Relaxed structures: Sr3Fe on amorphous Al2O3

The learned potential PET-MAD made the oxide and the electrode by melting and quenching. DFT then relaxed the atoms toward forces of 0.1 eV/Å.

A periodic stack of oxide and electrode (Al58Fe7O87Sr20), relaxed in r2SCAN:
172
Lattice="10.5 0 0 0 10.5 0 0 0 26.5025" pbc="T T T"
O 8.796 2.427 0.098
O 6.474 6.666 0.205
O 0.891 6.63 0.281
Al 1.575 2.906 0.37
Al 4.805 1.226 0.542
O 3.332 2.284 0.535
O 9.121 5.717 0.486
O 8.927 8.304 0.491
Al 8.426 10.114 0.47
Al 5.225 5.674 0.99
O 2.065 9.636 0.998
O 0.184 3.815 1.101
Al 7.467 7.693 1.241
O 0.681 1.345 1.302
O 3.599 6.206 1.335
O 6.94 9.334 1.46
Al 0.074 5.532 1.616
Al 9.334 2.313 1.824
O 8.623 0.592 1.994
O 5.802 1.308 2.021
O 5.902 4.962 2.426
O 7.925 3.352 2.455
Al 2.257 9.422 2.74
Al 6.963 0.021 2.779
O 1.302 6.083 2.832
O 7.449 6.932 2.82
Al 0.771 0.897 3.012
Al 7.812 5.092 2.987
Al 2.977 6.519 2.955
Al 6.47 2.553 3.128
O 9.547 5.387 3.17
O 3.208 8.164 3.31
O 2.526 0.604 3.414
O 0.546 9.642 3.443
O 10.357 2.287 3.51
O 6.15 9.367 4.032
Al 5.354 5.005 4.15
O 3.552 5.295 4.086
O 7.201 1.272 4.179
O 5.213 3.198 4.205
Al 0.29 5.923 4.28
Al 6.813 7.702 4.279
O 7.217 4.778 4.655
O 5.541 6.639 4.962
Al 0.234 2.892 5.148
Al 0.436 9.02 5.134
Al 2.685 0.656 5.195
O 1.022 4.579 5.293
O 0.383 7.288 5.317
O 7.93 7.88 5.521
O 4.428 0.898 5.624
Al 5.572 9.979 5.611
O 1.42 1.74 5.734
Al 2.803 5.029 5.678
O 2.087 9.556 5.772
Al 7.783 1.455 5.858
Al 4.952 2.63 5.862
O 9.087 2.8 5.896
Al 7.82 4.117 6.16
O 9.817 9.843 6.212
O 6.633 2.747 6.498
O 3.799 3.809 6.454
O 7.085 10.404 6.525
O 3.224 6.575 6.555
Al 5.015 6.991 6.622
O 4.684 8.776 6.607
Al 8.33 9.026 6.714
Al 2.8 8.415 7.07
O 8.318 5.142 7.463
Sr 0.071 6.443 7.847
Sr 0.733 0.485 7.906
O 5.884 6.529 8.046
O 8.447 8.058 8.183
Al 7.622 6.462 8.547
Sr 3.142 3.768 8.904
Sr 4.869 10.291 9.191
Sr 8.616 3.371 9.444
Sr 5.338 6.373 10.648
Fe 0.533 4.675 10.707
Sr 8.626 8.848 10.705
Fe 9.36 5.792 11.182
Sr 1.787 7.514 11.204
Sr 1.723 1.594 11.636
Fe 3.195 4.683 12.007
Sr 5.599 2.623 12.166
Fe 1.26 4.725 12.632
Fe 10.162 6.247 13.107
Sr 9.365 3.155 13.343
Fe 3.71 6.092 13.452
Sr 4.6 9.357 13.766
Sr 7.115 6.102 14.032
Fe 1.743 6.266 14.068
Sr 0.254 9.127 14.529
Sr 3.053 3.37 14.86
Sr 10.49 5.554 16.623
Sr 3.735 6.744 16.737
Sr 7.204 2.527 17.259
Sr 7.529 8.518 17.441
Sr 3.939 0.304 18.196
O 4.519 5.121 18.644
O 1.77 6.25 18.628
O 9.493 7.547 19.078
O 5.775 1.551 19.256
O 7.198 3.851 19.455
Al 6.09 5.26 19.459
O 6.761 6.879 19.546
Al 3.103 5.554 19.595
Al 0.427 6.76 19.726
Al 9.153 3.812 19.769
O 7.547 9.423 19.874
Al 8.19 7.803 20.247
Al 5.143 8.087 20.167
Al 6.545 0.268 20.282
O 10.219 5.22 20.323
Al 6 2.832 20.599
O 3.844 6.807 20.692
O 5.002 9.944 20.816
O 2.313 4.778 21.023
O 5.639 4.639 21.144
O 1.103 7.528 21.189
O 7.232 1.593 21.293
O 9.324 3.407 21.622
O 4.664 2.268 21.813
Al 0.474 4.447 21.815
O 5.937 7.675 21.834
Al 2.377 6.39 21.945
O 8.656 7.513 21.931
Al 5.333 6.009 22.203
Al 4.206 10.335 22.309
O 2.636 0.728 22.452
Al 8.369 2.218 22.505
Al 2.951 2.529 22.513
O 1.283 3.05 22.696
Al 10.302 7.398 22.756
O 0.853 5.881 22.898
O 3.308 8.889 22.986
Al 7.236 7.782 23.145
O 0.223 9.242 23.128
O 3.8 6.212 23.154
Al 1.841 9.868 23.333
O 9.578 1.286 23.456
O 5.255 0.377 23.616
Al 5.371 2.139 23.582
O 6.597 6.032 23.583
O 7.101 2.471 23.747
O 7.751 9.444 23.738
O 3.835 2.989 23.996
Al 4.125 7.695 24.025
Al 9.386 10.062 24.047
Al 0.249 2.571 24.081
O 9.482 7.317 24.383
O 5.712 8.267 24.442
O 9.952 3.978 24.59
Al 6.196 9.927 24.818
O 2.025 10.029 25.063
Al 6.498 5.535 25.248
O 1.147 1.922 25.433
Al 7.301 2.337 25.602
O 3.222 7.576 25.551
Al 3.937 3.456 25.707
O 7.434 4.182 25.689
O 7.264 0.452 25.82
O 5.481 2.311 25.768
O 9.853 10.262 25.776
O 4.904 4.955 25.892
Al 9.822 7.114 26.041
Al 9.173 4.126 26.108
O 2.397 4.38 26.078
Al 3.153 9.258 26.181
O 4.661 10.141 26.245
Al 0.947 0.317 26.306
Al 2.52 6.12 26.375

A periodic stack of oxide and electrode (Al58Fe7O87Sr20), relaxed in r2SCAN:
172
Lattice="10.5 0 0 0 10.5 0 0 0 26.3011" pbc="T T T"
O 2.039 1.483 0.247
O 6.924 2.43 0.274
Al 8.109 1.144 0.583
O 6.518 7.422 0.707
O 1.823 9.481 0.888
Al 1.812 7.697 0.997
O 10.448 2.995 1.163
O 4.89 3.469 1.212
O 3.774 7.75 1.177
Al 10.387 9.668 1.249
Al 6.683 4.007 1.301
Al 1.135 4.46 1.385
Al 2.134 0.542 1.697
O 0.07 7.977 1.795
O 8.828 0.19 1.917
O 1.876 6.148 1.894
O 10.089 5.088 2.245
Al 9.41 3.486 2.502
O 6.356 5.347 2.499
Al 6.868 7.014 2.452
O 0.683 0.27 2.617
Al 3.899 3.093 2.633
O 7.659 3.321 2.606
O 2.359 3.888 2.563
O 3.439 1.296 2.776
Al 10.124 6.711 2.908
Al 4.056 7.822 2.912
O 8.409 7.094 3.331
O 5.768 8.145 3.291
Al 9.695 0.639 3.468
Al 2.237 5.446 3.582
O 3.277 9.146 3.833
O 9.717 2.388 3.869
O 3.719 6.421 3.969
O 4.824 3.548 4.116
Al 6.729 4.256 4.073
Al 3.836 0.326 4.181
O 0.804 6.411 4.242
O 5.568 0.182 4.633
O 8.565 4.819 4.742
O 9.292 10.186 4.807
Al 5.982 8.954 4.898
O 2.297 4.323 4.991
O 6.402 5.845 5.069
Al 8.083 6.588 5.101
O 7.207 2.738 5.286
Al 8.937 3.174 5.291
Al 4.776 6.334 5.448
O 7.373 8.294 5.623
Al 3.011 8.894 5.677
O 3.076 0.192 5.804
Al 3.816 3.614 5.753
Al 6.219 1.392 5.859
O 4.66 8.121 5.878
Al 0.633 6.738 5.973
O 9.509 7.346 5.992
Al 8.922 9.091 6.071
Al 1.195 3.825 6.274
O 4.8 2.235 6.507
O 10.143 3.083 6.509
O 1.881 7.875 6.454
O 4.315 5.121 6.629
O 2.495 2.846 6.909
O 6.827 0.306 7.07
O 0.88 5.377 7.078
Al 3.305 1.307 7.361
O 9.295 9.784 7.636
Al 8.194 0.585 8.23
Sr 2.773 6.216 8.336
Sr 5.905 3.803 8.442
Sr 9.962 3.787 8.881
Sr 5.415 9.522 8.903
Sr 0.609 9.854 9.225
Sr 3.264 2.139 11.07
Sr 7.697 1.172 11.554
Sr 8.596 7.133 11.595
Sr 2.506 6.452 12.242
Sr 10.371 3.662 12.967
Sr 6.125 4.551 13.501
Sr 4.962 9.171 13.588
Sr 10.459 9.665 14.307
Fe 10.48 6.383 14.428
Fe 3.473 4.753 14.529
Sr 2.811 1.922 15.002
Fe 4.061 6.684 14.973
Fe 1.554 5.141 15.086
Fe 2.149 7.352 15.211
Fe 10.383 7.232 16.24
Sr 7.378 7.547 16.683
Sr 6.638 1.494 16.899
Sr 9.921 3.965 16.91
Fe 1.52 6.285 16.914
Sr 3.855 4.684 17.513
Sr 3.121 8.773 17.705
Al 2.422 1.313 18.279
O 4.317 1.408 18.721
O 6.873 0.084 18.85
O 1.732 10.309 19.002
O 7.84 8.042 19.175
Al 8.759 2.365 19.472
O 10.116 3.598 19.484
O 9.508 0.648 19.641
Al 5.347 0.288 19.666
Al 8.229 9.777 19.663
O 2.277 2.373 19.758
O 4.629 4.05 19.794
O 4.446 9.327 19.786
Sr 0.182 6.434 19.907
Al 0.459 10.228 20.143
Al 4.014 2.474 20.274
Al 1.061 3.402 20.423
O 5.362 6.882 20.366
Al 7.169 6.997 20.362
O 10.02 8.776 20.637
O 7.189 5.189 20.678
Al 5.41 5.168 20.789
O 1.885 4.874 20.943
O 5.272 1.367 21.095
Al 4.389 8.207 21.055
O 8.135 2.546 21.369
O 7.858 10.032 21.407
O 1.059 0.027 21.86
Al 8.139 4.28 21.889
O 7.818 7.423 21.928
O 0.565 2.822 22.041
O 3.632 2.899 22.067
O 2.945 8.334 22.135
Al 3.046 4.548 22.222
O 9.654 5.093 22.192
Al 9.025 8.766 22.19
Al 7.792 1.049 22.316
O 4.692 5.29 22.438
O 5.345 8.642 22.504
Al 4.874 1.837 22.834
Al 1.488 9.076 22.799
Al 0.426 1.32 22.886
Al 0.362 4.248 23.101
O 0.022 8.202 23.219
O 9.302 0.698 23.287
Al 6.771 7.973 23.256
O 3.973 0.498 23.547
O 6.446 1.094 23.513
O 7.318 4.431 23.501
Al 3.932 9.19 23.53
O 1.95 4.982 23.553
O 8.085 8.983 23.83
Al 5.527 5.039 24.051
O 1.362 1.647 24.298
O 2.296 9.492 24.334
O 6.406 6.699 24.445
O 4.995 3.349 24.452
O 10.022 3.655 24.58
Al 8.571 4.597 24.784
Al 10.392 7.651 24.939
Al 8.895 10.28 24.862
Al 5.818 0.078 24.97
Al 2.733 0.7 25.022
O 5.002 8.927 25.005
O 9.126 6.387 25.068
Al 2.398 5.517 25.198
O 4.143 5.998 25.235
O 1.425 7.003 25.624
Al 0.532 2.423 25.825
Al 7.55 6.659 25.827
O 9.904 9.114 25.818
O 7.343 10.436 25.825
O 4.544 0.96 25.878
O 9.577 1.196 25.859
Al 5.199 2.562 26.022
O 1.708 4.185 26.065
Al 4.869 7.472 26.082
O 7.466 4.911 26.212

A periodic stack of oxide and electrode (Al58Fe7O87Sr20), relaxed in r2SCAN:
172
Lattice="10.5 0 0 0 10.5 0 0 0 27.1544" pbc="T T T"
O 8.891 8.625 0.217
O 6.649 0.33 0.449
O 1.168 1.35 0.53
O 8.753 2.209 0.558
O 6.298 7.703 0.62
Al 7.218 9.164 0.831
Al 7.085 6.181 0.871
Al 10.012 7.46 0.979
Al 4.057 6.347 1.317
Al 2.762 1.568 1.446
Al 10.306 2.305 1.411
O 5.598 5.287 1.489
Al 2.567 8.931 1.576
Al 7.754 1.196 1.821
O 8.596 6.64 1.876
O 1.048 7.945 1.865
O 3.806 2.91 2.083
O 2.794 5.521 2.226
O 3.861 7.899 2.33
O 3.033 10.461 2.305
O 6.665 2.475 2.353
Al 5.419 3.652 2.391
O 7.576 9.826 2.453
O 9.554 1.072 2.557
Al 1.706 6.611 3.018
O 1.762 1.899 3.057
O 0.176 5.895 3.424
Al 8.979 6.294 3.541
Al 3.055 3.366 3.633
Al 0.005 4.057 3.696
Al 0.224 1.275 3.805
Al 2.821 0.477 4.021
O 4.745 4.249 3.966
Al 7.512 9.248 4.102
Al 4.158 8.077 4.168
O 8.695 4.702 4.273
O 2.283 7.55 4.412
O 6.019 8.323 4.443
O 8.604 7.74 4.476
O 1.799 4.249 4.564
O 1.146 0.05 4.708
O 3.571 1.94 4.693
O 10.335 2.583 4.881
O 3.826 9.737 4.86
O 7.913 0.129 5.09
Al 4.94 5.066 5.489
O 4.451 6.78 5.507
Al 8.148 4.631 5.968
O 6.56 5.481 6.067
Al 6.01 7.55 6.099
Al 1.738 7.552 6.096
Al 4.34 2.26 6.217
Al 9.003 7.496 6.224
Al 7.45 1.278 6.277
Al 2.09 4.457 6.305
O 0.051 8.33 6.316
Al 0.793 9.96 6.335
O 6.045 2.307 6.351
O 3.831 4.002 6.482
Al 10.27 2.448 6.631
O 8.511 2.926 6.71
O 9.226 5.824 6.715
Al 3.873 9.837 6.662
O 1.783 6.054 6.914
O 7.525 8.091 6.936
O 2.282 9.087 6.894
O 0.085 0.789 7.216
O 3.692 0.984 7.25
O 5.235 8.878 7.202
O 1.047 3.443 7.324
O 7.404 0.436 7.853
Al 6.748 9.238 8.234
Sr 0.178 5.549 8.706
Sr 6.76 2.779 8.843
Sr 2.34 1.862 9.109
Sr 9.414 10.492 9.249
Sr 7.804 7.361 11.447
Sr 2.939 8.293 11.444
Sr 4.248 4.436 11.758
Sr 10.391 4.004 12.445
Sr 6.788 0.91 12.635
Sr 10.455 10.357 12.88
Fe 0.456 7.159 13.124
Sr 3.143 1.139 14.214
Fe 8.905 8.056 14.244
Fe 1.696 8.238 14.313
Fe 9.995 6.39 14.779
Sr 5.459 8.181 14.782
Sr 7.207 4.69 14.86
Fe 8.272 9.919 15.053
Sr 2.568 5.316 15.196
Fe 10.252 9.327 15.571
Fe 0.739 7.558 16.007
Sr 10.082 1.952 16.588
Sr 6.351 1.019 17.034
Sr 8.425 7.842 17.41
Sr 2.533 9.422 17.469
Sr 5.408 5.418 18.743
O 9.003 1.659 18.764
Sr 1.177 5.966 18.855
Al 8.581 10.483 19.416
O 6.812 3.584 19.965
Al 8.252 2.559 20.052
O 2.534 9.533 20.06
O 9.805 6.753 20.162
O 10.187 9.818 20.21
O 7.049 6.313 20.343
O 3.46 6.579 20.395
O 4.896 1.424 20.584
Al 1.212 0.011 20.739
O 7.592 0.994 20.747
O 1.508 1.859 20.678
O 5.393 8.927 20.679
O 9.42 3.779 20.773
Al 8.611 5.543 20.756
Al 3.639 8.358 20.779
O 3.892 3.759 20.947
Al 3.26 2.024 21.043
Al 5.598 3.028 21.045
Al 6.058 0.115 21.135
Al 9.777 8.292 21.113
Al 6.736 7.824 21.185
Al 0.542 3.289 21.496
O 8.163 8.694 21.538
Al 3.166 5.289 21.604
O 1.334 4.998 21.762
O 8.864 5.865 22.522
O 0.44 7.783 22.469
O 3.311 8.223 22.521
O 1.186 10.283 22.482
O 3.308 1.541 22.759
O 5.814 2.97 22.777
Al 0.158 6.067 22.827
O 5.738 0.104 22.863
O 6.249 7.428 22.871
O 4.131 5.564 23.118
O 0.677 2.687 23.158
Al 4.551 7.3 23.447
Al 1.74 8.751 23.405
Al 1.794 1.053 23.577
Al 4.901 1.605 23.655
Al 7.598 6.51 23.715
Al 5.302 4.303 23.904
O 6.608 5.276 24.378
O 0.407 5.391 24.428
Al 5.946 9.714 24.429
O 2.37 10.011 24.627
O 4.242 3.116 24.668
O 2.076 7.452 24.75
Al 0.612 3.527 24.791
O 8.8 7.073 24.928
O 4.728 8.385 24.85
O 7.486 9.401 25.025
O 5.205 0.651 25.145
O 1.629 1.847 25.219
O 10.428 9.828 25.518
O 9.524 3.74 25.577
Al 8.997 8.851 25.576
Al 9.449 5.595 25.788
Al 3.179 8.45 25.766
Al 3.042 2.822 25.889
O 2.008 4.263 25.903
Al 1.77 6.082 25.937
Al 1.323 0.155 26.178
O 6.473 2.865 26.289
Al 8.064 3.385 26.606
Al 5.61 1.43 26.673
O 8.044 5.183 26.923
O 0.194 6.387 26.856
O 3.24 6.825 26.886
O 3.806 1.746 27.065
O 2.468 9.447 27.055

A periodic stack of oxide and electrode (Al58Fe7O87Sr20), relaxed in r2SCAN:
172
Lattice="10.5 0 0 0 10.5 0 0 0 25.9257" pbc="T T T"
O 8.96 5.874 0.028
O 5.307 3.211 0.099
O 8.157 0.427 0.153
Al 5.008 5.112 0.411
O 5.9 6.705 0.487
Al 7.703 7.105 0.485
O 4.563 0.642 0.809
O 3.776 8.489 0.758
O 3.254 5.026 0.875
Al 2.151 7.599 0.992
Al 2.947 10.164 0.986
Al 6.736 3.158 1.104
O 0.718 6.349 1.137
Al 0.706 2.073 1.191
O 7.22 8.567 1.528
Al 5.333 8.074 1.614
O 2.171 1.173 1.686
O 1.58 9.175 1.751
Al 8.251 0.721 1.877
O 1.353 3.508 1.896
O 6.189 4.599 1.915
O 6.777 1.705 2.119
O 9.86 1.445 2.177
Al 5.282 0.74 2.407
Al 2.104 5.086 2.359
O 8.223 6.484 2.384
Al 10.041 6.402 2.535
O 2.691 6.791 2.551
O 5.203 9.514 2.81
Al 2.656 2.459 2.937
O 9.949 8.133 3.025
Al 8.21 8.547 3.047
Al 6.682 5.811 3.084
O 5.256 6.958 3.146
Al 0.909 9.047 3.41
O 8.094 10.344 3.401
O 4.2 1.595 3.48
O 3.258 4.093 3.451
O 0.6 5.575 3.671
Al 10.329 1.352 3.874
Al 3.478 7.159 4.066
O 1.423 2.041 4.174
O 2.185 8.474 4.45
Al 5.743 8.931 4.424
O 7.287 8.053 4.487
O 7.332 5.278 4.637
O 0.18 10.242 4.55
O 9.001 2.099 4.73
O 5.887 0.035 5.121
Al 7.525 0.905 5.064
Al 3.803 4.351 5.138
Al 4.69 1.444 5.247
O 6.333 2.345 5.286
O 2.877 5.874 5.274
O 4.444 8.172 5.312
Al 1.015 5.643 5.444
Al 7.862 6.76 5.681
O 3.17 0.419 5.826
Al 1.994 1.818 5.843
Al 6.814 3.977 5.788
Al 3.035 9.184 5.825
O 3.472 2.789 5.869
O 0.456 4.109 6.115
O 5.241 4.747 6.061
Al 9.686 2.932 6.163
Al 10.143 10.38 6.329
O 8.409 0.098 6.358
O 0.386 1.525 6.601
O 0.703 6.724 6.754
O 8.228 3.676 6.859
O 2.745 8.634 7.413
Sr 4.338 6.622 7.501
O 10.49 9.24 7.554
Al 1.166 7.922 8.003
Sr 9.667 5.393 8.188
Sr 8.042 9.116 8.267
Sr 3.434 9.947 9.378
Sr 6.245 3.51 9.605
Fe 2.543 7.319 10.099
Sr 2.463 4.692 10.794
Fe 8.385 5.166 11.297
Sr 5.968 6.944 11.317
Sr 0.098 8.073 11.37
Sr 7.659 0.907 11.958
Fe 7.002 4.176 12.502
Fe 8.685 6.53 12.822
Sr 3.564 1.188 12.96
Fe 4.994 4.255 13.069
Sr 10.07 3.713 13.178
Sr 3.06 7.29 13.572
Fe 7.409 5.513 14.04
Sr 6.888 8.595 14.529
Fe 5.433 5.613 14.573
Sr 10.408 0.01 15.323
Sr 6.709 2.834 15.321
Sr 10.11 6.455 15.601
Sr 3.123 3.882 15.852
Sr 3.686 9.943 16.941
Sr 6.697 6.392 17.657
O 9.392 6.434 17.959
Al 9.653 8.227 18.173
Sr 7.472 0.218 18.361
O 10.221 0.877 18.771
O 2.764 0.216 19.079
O 0.714 8.594 19.182
Al 3.877 1.841 19.279
Al 9.469 5.369 19.342
O 8.343 8.599 19.323
Al 1.019 10.356 19.268
O 7.831 2.303 19.518
O 7.621 4.973 19.485
O 10.261 3.734 19.552
Al 9.53 2.144 19.727
O 0.985 5.96 19.736
O 5.13 3.23 19.777
O 2.618 3.225 20.029
O 6.098 7.352 20.18
Al 1.286 4.318 20.274
Al 1.668 7.499 20.261
Al 6.791 3.49 20.352
O 3.289 8.342 20.445
Al 3.993 4.137 20.748
O 3.579 5.786 20.651
Al 7.329 8.634 20.723
Al 7.38 6.119 20.987
O 9.181 6.083 20.958
Al 3.095 10.078 20.985
O 1.328 10.455 21.04
O 4.128 1.022 21.083
Al 4.533 7.164 21.065
O 7.056 10.27 21.059
O 9.488 1.417 21.417
O 6.355 4.856 21.608
O 6.658 2.331 21.909
Al 7.811 1.03 21.96
O 0.843 4.615 21.978
O 1.066 7.582 22.048
Al 10.45 6.188 22.131
O 7.583 7.62 22.15
Al 0.387 0.746 22.238
Al 4.973 2 22.302
O 4.302 3.641 22.436
O 5.077 6.905 22.761
O 3.158 9.371 22.794
O 1.159 2.108 23.076
Al 5.333 5.095 23.148
Al 0.438 3.713 23.424
Al 1.578 8.64 23.477
O 0.649 10.18 23.627
O 8.145 0.655 23.688
O 9.787 5.923 23.708
Al 6.626 7.469 23.654
O 9.251 3.336 23.808
O 4.789 1.167 23.877
Al 4.245 9.947 24.047
O 6.889 5.57 24.087
O 5.855 9.223 24.193
Al 1.551 1.137 24.548
Al 8.433 4.798 24.584
O 4.289 5.056 24.613
O 1.158 4.66 24.789
Al 7.496 9.848 24.795
Al 8.844 1.88 24.947
O 7.889 8.113 24.896
O 1.427 7.612 24.994
O 2.776 10.412 25.119
O 2.744 2.526 25.18
Al 2.803 4.314 25.24
Al 0.206 6.203 25.275
O 0.119 1.675 25.518
Al 4.353 1.875 25.465
O 8.043 3.226 25.882

A periodic stack of oxide and electrode (Al58Fe7O87Sr20), relaxed in r2SCAN:
172
Lattice="10.5 0 0 0 10.5 0 0 0 25.1568" pbc="T T T"
O 7.329 8.222 0.146
Al 9.684 3.126 0.277
O 6.74 5.437 0.652
Al 10.387 6.234 0.668
O 1.002 3.021 0.91
O 1.593 6.261 0.921
O 4.027 1.471 1.121
O 3.799 4.409 1.106
O 8.839 1.737 1.164
O 9.637 4.713 1.244
O 6.273 3.007 1.303
O 2.26 9.268 1.293
Al 9.695 0.174 1.507
Al 4.624 10.181 1.501
O 6.409 0.048 1.558
Al 7.177 1.613 1.815
O 10.26 7.664 1.804
Al 6.958 8.79 1.814
Al 4.575 2.954 1.894
Al 2.625 5.379 2.029
O 5.232 8.389 2.026
O 0.677 0.76 2.138
Al 1.552 7.89 2.165
Al 6.782 5.616 2.434
Al 1.205 2.553 2.634
O 8.565 9.632 2.628
O 7.559 7.234 2.664
O 2.894 6.944 2.856
Al 2.135 10.456 2.86
Al 9.461 4.412 2.991
Al 9.179 7.597 3.204
O 3.925 10.222 3.187
O 7.731 4.337 3.27
O 1.911 4.366 3.293
O 5.317 5.814 3.376
Al 4.507 7.417 3.362
O 2.292 1.61 3.647
O 7.446 1.659 3.581
O 10.228 2.931 3.558
O 4.868 3.134 3.552
O 9.796 5.928 3.74
O 1.243 9.073 3.654
Al 7.956 0.059 4.16
Al 7.334 3.163 4.593
Al 4.703 4.438 4.702
Al 4.754 10.052 4.809
O 9.591 0.246 4.871
O 9.454 8.011 4.948
O 4.454 8.289 4.938
O 6.558 9.948 4.957
Al 10.073 1.966 5.105
Al 2.138 4.882 5.093
Al 0.217 9.305 5.11
Al 2.74 1.912 5.319
O 3.619 5.858 5.26
Al 9.778 6.235 5.479
O 3.213 3.555 5.586
O 6.205 4.063 5.605
O 8.695 2.852 5.704
O 3.948 0.745 5.853
O 1.059 1.894 6.03
O 0.802 5.552 6.019
Al 4.355 7.11 6.288
O 8.531 5.756 6.564
O 0.905 9.114 6.64
O 5.959 6.58 6.673
Al 6.851 5.088 7.012
Sr 7.457 8.388 7.025
O 3.568 7.237 7.837
Sr 9.599 3.809 7.882
Sr 1.459 0.409 8.026
Sr 5.361 1.341 7.992
Sr 1.199 7.278 8.128
Al 4.284 8.713 8.937
Sr 4.372 5.396 9.39
Sr 8.929 10.01 10.906
Sr 1.762 2.534 11.638
Sr 2.311 8.946 11.705
Sr 7.92 3.231 11.808
Sr 6.305 7.51 12.006
Sr 10.452 6.013 12.63
Fe 0.118 0.417 13.246
Sr 5.32 0.577 13.568
Fe 8.553 1 13.735
Fe 10.232 8.982 13.732
Fe 8.218 9.486 13.855
Fe 1.992 0.323 14.049
Fe 10.26 2.405 14.124
Sr 3.978 4.615 14.323
Fe 1.736 2.209 14.685
Sr 2.843 8.249 15.644
Sr 7.87 7.288 15.676
Sr 7.475 2.917 16.112
Sr 10.14 0.14 16.473
Sr 0.577 4.211 16.457
Sr 3.55 1.361 17.151
O 3.978 9.437 17.383
Al 2.847 5.764 17.834
Al 8.476 5.129 18.13
O 2.69 4.007 18.26
O 8.114 2.009 18.372
O 6.448 7.559 18.437
Al 5.24 8.992 18.427
O 6.813 4.78 18.521
O 6.73 9.971 18.468
O 9.392 8.272 18.68
O 0.047 3.281 18.948
O 4.111 6.471 18.929
O 1.655 6.938 18.958
O 0.256 0.62 19.094
Al 5.801 6.019 19.115
Al 7.768 8.633 19.106
Al 6.956 1.03 19.272
Al 1.73 3.215 19.433
Al 9.482 1.781 19.526
O 9.51 5.654 19.543
Al 10.474 7.179 19.526
O 5.364 1.51 19.836
Al 3.072 7.716 19.894
O 4.541 8.947 20.09
O 2.461 1.708 20.156
O 8.327 0.408 20.303
Al 1.33 0.261 20.377
O 2.004 9.112 20.515
Al 10.167 4.349 20.576
O 1.46 4.318 20.835
O 7.454 8.348 20.834
Al 4.077 1.954 20.92
O 5.979 5.802 20.95
O 9.6 2.724 21.096
O 4.176 3.732 21.347
O 3.095 6.74 21.397
O 0.036 7.362 21.389
Al 2.828 4.993 21.648
Al 4.883 9.767 21.693
Al 8.153 9.889 21.746
Al 6.391 7.313 21.794
Al 5.828 4.262 21.899
O 7.106 3.03 21.996
Al 1.096 8.664 21.997
O 0.501 10.39 22.005
O 6.471 10.402 22.135
O 9.437 4.979 22.173
O 4.067 0.784 22.293
O 5.002 8.175 22.519
Al 8.912 3.289 22.634
Al 9.231 6.722 22.614
Al 6.933 1.44 22.847
O 8.948 8.709 22.825
O 8.614 0.898 22.965
O 7.338 6.641 23.122
Al 3.548 7.167 23.152
O 2.769 5.399 23.357
O 2.201 8.421 23.431
Al 10.311 0.608 23.538
O 5.528 4.426 23.667
O 10.493 2.49 23.827
O 3.278 2.855 24.122
O 5.998 1.9 24.215
O 1.566 0.603 24.329
Al 4.322 1.34 24.323
O 8.307 3.54 24.335
O 9.756 6.932 24.363
Al 3.926 4.72 24.473
O 4.585 6.62 24.539
Al 8.902 8.528 24.548
Al 1.672 2.355 24.576
Al 6.37 6.766 24.674
Al 2.47 9.639 24.732
O 4.18 10.069 24.812
Al 6.65 3.74 24.886
O 9.773 9.984 25.032
